Relaxed structures: Im-3m Nb(110) on P213 RuSi(110)

4 cells of Nb(110) on 1 of RuSi(110), with [1-10] along [001]; the film is strained by +0.9% and +0.9% in the plane and −1.5% along its normal. The learned potential PET-MAD placed the film on the substrate, for up to three pairs of terminations. DFT then relaxed up to 6 Å on each side of the interface, with the rest of the substrate held and the rest of the film rigid, and the same atoms of each slab alone.

The slab of P213 RuSi(110) alone (28 Ru and 28 Si atoms), relaxed in r2SCAN+rVV10:
56
Lattice="4.7012 0 0 0 6.6485 0 0 0 35.84" pbc="T T F"
Si 2.843 3.233 6.662
Ru 0.525 2.634 7.185
Si 1.895 0.644 7.334
Ru 4.219 0.105 7.932
Ru 1.905 4.997 8.057
Si 4.315 4.452 8.599
Ru 2.921 2.418 8.872
Si 0.439 1.733 9.399
Si 2.789 6.608 9.848
Si 1.956 3.952 10.44
Ru 0.545 5.855 10.444
Ru 1.799 1.663 11.331
Ru 4.146 3.335 11.256
Si 4.288 1.078 12.103
Ru 2.915 5.785 12.103
Si 0.413 4.986 12.687
Si 2.763 3.324 13.181
Si 1.938 0.584 13.765
Ru 0.565 2.525 13.765
Ru 4.136 0 14.563
Ru 1.786 4.986 14.628
Ru 2.915 2.461 15.427
Si 4.288 4.403 15.427
Si 0.413 1.662 16.011
Si 2.763 0 16.505
Si 1.938 3.908 17.089
Ru 0.565 5.85 17.089
Ru 4.136 3.324 17.888
Ru 1.786 1.662 17.953
Si 4.288 1.078 18.751
Ru 2.915 5.785 18.751
Si 0.413 4.986 19.335
Si 2.763 3.324 19.83
Si 1.938 0.584 20.413
Ru 0.565 2.525 20.413
Ru 4.136 0 21.212
Ru 1.786 4.986 21.277
Ru 2.915 2.461 22.075
Si 4.288 4.403 22.075
Si 0.413 1.662 22.659
Si 2.763 0 23.154
Si 1.938 3.908 23.738
Ru 0.565 5.85 23.738
Ru 4.14 3.327 24.503
Ru 1.799 1.656 24.569
Si 4.314 1.033 25.394
Ru 2.905 5.787 25.402
Si 0.427 4.993 26.015
Si 2.804 3.267 26.46
Ru 0.578 2.541 26.955
Si 1.959 0.546 27.261
Ru 4.254 6.624 27.775
Ru 1.857 4.902 27.904
Ru 2.904 2.391 28.645
Si 4.256 4.361 28.59
Si 0.525 1.73 29.191

The strained slab of Im-3m Nb(110) alone (20 Nb atoms), relaxed in r2SCAN+rVV10:
20
Lattice="4.7012 0 0 0 6.6485 0 0 0 22.4" pbc="T T F"
Nb 2.796 1.109 6.684
Nb 0.449 2.77 6.684
Nb 2.796 4.433 6.684
Nb 0.446 6.096 6.683
Nb 0.446 1.122 8.882
Nb 2.796 2.784 8.883
Nb 0.446 4.446 8.882
Nb 2.797 6.107 8.881
Nb 2.796 1.132 11.2
Nb 0.445 2.794 11.2
Nb 2.796 4.456 11.2
Nb 0.445 6.119 11.2
Nb 0.445 1.129 13.519
Nb 2.795 2.792 13.519
Nb 0.445 4.454 13.519
Nb 2.795 6.116 13.519
Nb 2.796 1.125 15.717
Nb 0.446 2.787 15.717
Nb 2.796 4.449 15.717
Nb 0.446 6.111 15.717
